Relaxed structures from a DFT study of CCHCHCHCHC adsorbed on Ir(111) precovered with 5.8 O per nm²

They can include metastable forms and reference structures, such as a clean host or a free molecule. Learned potentials proposed many of the starting structures, and made any amorphous part.

A slab (C6H4Ir96O6), relaxed in rev-vdW-DF2 with the first 64 atoms held:
112
Lattice="10.9144 0 0 -5.4572 9.4522 0 0 0 30" pbc="T T F"
Ir 1.364 0.788 6
Ir 4.093 0.788 6
Ir 6.822 0.788 6
Ir 9.55 0.788 6
Ir 0 3.151 6
Ir 2.729 3.151 6
Ir 5.457 3.151 6
Ir 8.186 3.151 6
Ir -1.364 5.514 6
Ir 1.364 5.514 6
Ir 4.093 5.514 6
Ir 6.822 5.514 6
Ir -2.729 7.877 6
Ir 0 7.877 6
Ir 2.729 7.877 6
Ir 5.457 7.877 6
Ir 0 0 8.228
Ir 2.729 0 8.228
Ir 5.457 0 8.228
Ir 8.186 0 8.228
Ir -1.364 2.363 8.228
Ir 1.364 2.363 8.228
Ir 4.093 2.363 8.228
Ir 6.822 2.363 8.228
Ir -2.729 4.726 8.228
Ir 0 4.726 8.228
Ir 2.729 4.726 8.228
Ir 5.457 4.726 8.228
Ir -4.093 7.089 8.228
Ir -1.364 7.089 8.228
Ir 1.364 7.089 8.228
Ir 4.093 7.089 8.228
Ir 0 1.575 10.456
Ir 2.729 1.575 10.456
Ir 5.457 1.575 10.456
Ir 8.186 1.575 10.456
Ir -1.364 3.938 10.456
Ir 1.364 3.938 10.456
Ir 4.093 3.938 10.456
Ir 6.822 3.938 10.456
Ir -2.729 6.301 10.456
Ir 0 6.301 10.456
Ir 2.729 6.301 10.456
Ir 5.457 6.301 10.456
Ir -4.093 8.665 10.456
Ir -1.364 8.665 10.456
Ir 1.364 8.665 10.456
Ir 4.093 8.665 10.456
Ir 1.364 0.788 12.684
Ir 4.093 0.788 12.684
Ir 6.822 0.788 12.684
Ir 9.55 0.788 12.684
Ir 0 3.151 12.684
Ir 2.729 3.151 12.684
Ir 5.457 3.151 12.684
Ir 8.186 3.151 12.684
Ir -1.364 5.514 12.684
Ir 1.364 5.514 12.684
Ir 4.093 5.514 12.684
Ir 6.822 5.514 12.684
Ir -2.729 7.877 12.684
Ir 0 7.877 12.684
Ir 2.729 7.877 12.684
Ir 5.457 7.877 12.684
Ir 0.011 0.019 14.909
Ir 2.736 0.012 14.866
Ir 5.457 0.005 14.866
Ir 8.181 0 14.874
Ir -1.363 2.383 14.901
Ir 1.358 2.365 14.936
Ir 4.1 2.367 14.9
Ir 6.84 2.363 14.925
Ir -2.715 4.723 14.903
Ir 0.002 4.732 14.869
Ir 2.72 4.713 14.905
Ir 5.46 4.72 14.868
Ir -4.077 7.075 14.923
Ir -1.358 7.109 14.944
Ir 1.364 7.076 14.912
Ir 4.105 7.088 14.926
Ir 2.752 1.617 17.14
Ir 5.491 1.646 17.149
Ir 8.177 1.59 17.118
Ir 4.101 3.887 17.132
Ir 6.839 3.874 17.147
Ir -4.067 8.681 17.121
Ir 1.364 8.684 17.115
Ir 4.088 8.67 17.102
Ir 0.009 1.537 17.171
Ir -1.381 3.916 17.211
Ir 1.401 3.904 17.207
Ir -2.71 6.336 17.163
Ir 0.003 6.354 17.183
Ir 2.757 6.398 17.174
Ir 5.478 6.362 17.177
Ir -1.348 8.696 17.24
O 4.113 5.463 18.416
O 6.82 5.457 18.418
O 1.407 5.552 18.423
C 2.677 0.035 18.454
C 5.546 0.045 18.45
O 9.495 0.733 18.457
O 0.024 3.102 18.473
O -1.366 5.551 18.462
C 5.743 0.235 19.843
C 2.486 0.264 19.842
H 6.799 0.316 20.13
H 1.431 0.373 20.127
C 4.823 0.332 20.867
C 3.407 0.356 20.866
H 2.963 0.506 21.853
H 5.269 0.455 21.858

A slab (C6H4Ir96O6), relaxed in rev-vdW-DF2 with the first 64 atoms held:
112
Lattice="10.9144 0 0 -5.4572 9.4522 0 0 0 30" pbc="T T F"
Ir 1.364 0.788 6
Ir 4.093 0.788 6
Ir 6.822 0.788 6
Ir 9.55 0.788 6
Ir 0 3.151 6
Ir 2.729 3.151 6
Ir 5.457 3.151 6
Ir 8.186 3.151 6
Ir -1.364 5.514 6
Ir 1.364 5.514 6
Ir 4.093 5.514 6
Ir 6.822 5.514 6
Ir -2.729 7.877 6
Ir 0 7.877 6
Ir 2.729 7.877 6
Ir 5.457 7.877 6
Ir 0 0 8.228
Ir 2.729 0 8.228
Ir 5.457 0 8.228
Ir 8.186 0 8.228
Ir -1.364 2.363 8.228
Ir 1.364 2.363 8.228
Ir 4.093 2.363 8.228
Ir 6.822 2.363 8.228
Ir -2.729 4.726 8.228
Ir 0 4.726 8.228
Ir 2.729 4.726 8.228
Ir 5.457 4.726 8.228
Ir -4.093 7.089 8.228
Ir -1.364 7.089 8.228
Ir 1.364 7.089 8.228
Ir 4.093 7.089 8.228
Ir 0 1.575 10.456
Ir 2.729 1.575 10.456
Ir 5.457 1.575 10.456
Ir 8.186 1.575 10.456
Ir -1.364 3.938 10.456
Ir 1.364 3.938 10.456
Ir 4.093 3.938 10.456
Ir 6.822 3.938 10.456
Ir -2.729 6.301 10.456
Ir 0 6.301 10.456
Ir 2.729 6.301 10.456
Ir 5.457 6.301 10.456
Ir -4.093 8.665 10.456
Ir -1.364 8.665 10.456
Ir 1.364 8.665 10.456
Ir 4.093 8.665 10.456
Ir 1.364 0.788 12.684
Ir 4.093 0.788 12.684
Ir 6.822 0.788 12.684
Ir 9.55 0.788 12.684
Ir 0 3.151 12.684
Ir 2.729 3.151 12.684
Ir 5.457 3.151 12.684
Ir 8.186 3.151 12.684
Ir -1.364 5.514 12.684
Ir 1.364 5.514 12.684
Ir 4.093 5.514 12.684
Ir 6.822 5.514 12.684
Ir -2.729 7.877 12.684
Ir 0 7.877 12.684
Ir 2.729 7.877 12.684
Ir 5.457 7.877 12.684
Ir 0.009 0 14.876
Ir 2.724 0.005 14.924
Ir 8.198 0.001 14.933
Ir 4.094 2.35 14.879
Ir -1.355 2.364 14.863
Ir 1.358 2.363 14.934
Ir 6.84 2.361 14.926
Ir -2.724 4.737 14.869
Ir 0.003 4.712 14.928
Ir 2.734 4.726 14.871
Ir 5.461 4.719 14.946
Ir -4.079 7.09 14.875
Ir -1.358 7.099 14.937
Ir 1.356 7.091 14.865
Ir 4.095 7.08 14.937
Ir -0.006 9.449 14.868
Ir -0.008 1.58 17.117
Ir 5.475 1.56 17.127
Ir -1.346 3.937 17.139
Ir 4.097 3.896 17.121
Ir -2.679 6.282 17.126
Ir -0.037 6.271 17.116
Ir 2.696 6.306 17.123
Ir 1.359 8.642 17.122
Ir 8.182 1.546 17.166
Ir 2.714 1.552 17.186
Ir 1.313 3.889 17.216
Ir 6.769 3.892 17.192
Ir 5.388 6.244 17.196
Ir 4.041 8.607 17.195
Ir -4.069 8.659 17.17
Ir -1.352 8.618 17.273
O 9.59 0.783 18.446
O 8.221 3.164 18.441
O 6.869 5.533 18.424
O 2.78 3.168 18.484
O 1.344 5.562 18.454
O 5.444 7.844 18.464
C -2.763 9.417 18.515
C 0.089 9.448 18.458
C 5.754 0.271 19.838
C 2.512 0.025 19.923
H 6.808 0.437 20.093
H -3.993 9.385 20.239
C 3.441 0.196 20.92
C 4.855 0.347 20.878
H 3.02 0.239 21.928
H 5.311 0.553 21.85

A slab (C6H4Ir96O6), relaxed in rev-vdW-DF2 with the first 64 atoms held:
112
Lattice="10.9144 0 0 -5.4572 9.4522 0 0 0 30" pbc="T T F"
Ir 1.364 0.788 6
Ir 4.093 0.788 6
Ir 6.822 0.788 6
Ir 9.55 0.788 6
Ir 0 3.151 6
Ir 2.729 3.151 6
Ir 5.457 3.151 6
Ir 8.186 3.151 6
Ir -1.364 5.514 6
Ir 1.364 5.514 6
Ir 4.093 5.514 6
Ir 6.822 5.514 6
Ir -2.729 7.877 6
Ir 0 7.877 6
Ir 2.729 7.877 6
Ir 5.457 7.877 6
Ir 0 0 8.228
Ir 2.729 0 8.228
Ir 5.457 0 8.228
Ir 8.186 0 8.228
Ir -1.364 2.363 8.228
Ir 1.364 2.363 8.228
Ir 4.093 2.363 8.228
Ir 6.822 2.363 8.228
Ir -2.729 4.726 8.228
Ir 0 4.726 8.228
Ir 2.729 4.726 8.228
Ir 5.457 4.726 8.228
Ir -4.093 7.089 8.228
Ir -1.364 7.089 8.228
Ir 1.364 7.089 8.228
Ir 4.093 7.089 8.228
Ir 0 1.575 10.456
Ir 2.729 1.575 10.456
Ir 5.457 1.575 10.456
Ir 8.186 1.575 10.456
Ir -1.364 3.938 10.456
Ir 1.364 3.938 10.456
Ir 4.093 3.938 10.456
Ir 6.822 3.938 10.456
Ir -2.729 6.301 10.456
Ir 0 6.301 10.456
Ir 2.729 6.301 10.456
Ir 5.457 6.301 10.456
Ir -4.093 8.665 10.456
Ir -1.364 8.665 10.456
Ir 1.364 8.665 10.456
Ir 4.093 8.665 10.456
Ir 1.364 0.788 12.684
Ir 4.093 0.788 12.684
Ir 6.822 0.788 12.684
Ir 9.55 0.788 12.684
Ir 0 3.151 12.684
Ir 2.729 3.151 12.684
Ir 5.457 3.151 12.684
Ir 8.186 3.151 12.684
Ir -1.364 5.514 12.684
Ir 1.364 5.514 12.684
Ir 4.093 5.514 12.684
Ir 6.822 5.514 12.684
Ir -2.729 7.877 12.684
Ir 0 7.877 12.684
Ir 2.729 7.877 12.684
Ir 5.457 7.877 12.684
Ir 0.009 0.02 14.909
Ir 4.095 2.346 14.87
Ir -1.36 2.386 14.899
Ir 1.361 2.364 14.933
Ir 6.839 2.359 14.916
Ir -2.71 4.726 14.896
Ir 0.003 4.733 14.873
Ir 2.722 4.715 14.9
Ir 5.459 4.74 14.906
Ir -4.062 7.085 14.907
Ir 1.345 7.087 14.89
Ir 4.105 7.087 14.921
Ir -0.001 9.45 14.863
Ir 2.741 9.442 14.906
Ir -2.735 9.451 14.902
Ir -1.356 7.105 14.952
Ir 2.757 1.604 17.143
Ir 8.168 1.611 17.101
Ir 4.107 3.885 17.062
Ir 6.815 3.866 17.122
Ir 2.74 6.31 17.085
Ir 1.364 8.672 17.113
Ir 0.024 1.574 17.16
Ir 5.492 1.633 17.152
Ir -1.376 3.928 17.215
Ir 1.448 3.928 17.219
Ir -2.688 6.308 17.168
Ir 0.023 6.343 17.213
Ir 5.397 6.265 17.165
Ir 4.039 8.608 17.174
Ir -4.051 8.677 17.167
Ir -1.34 8.693 17.253
O 9.482 0.777 18.416
O 6.787 5.433 18.405
C 5.565 0.038 18.456
C 2.713 0.052 18.485
O 0.049 3.126 18.47
O -1.356 5.534 18.492
O 1.467 5.565 18.469
O 5.447 7.859 18.465
C 5.772 0.268 19.842
C 2.522 0.229 19.879
H 6.832 0.366 20.113
H 1.466 0.267 20.175
C 3.448 0.356 20.892
C 4.866 0.379 20.875
H 3.011 0.483 21.886
H 5.322 0.531 21.857
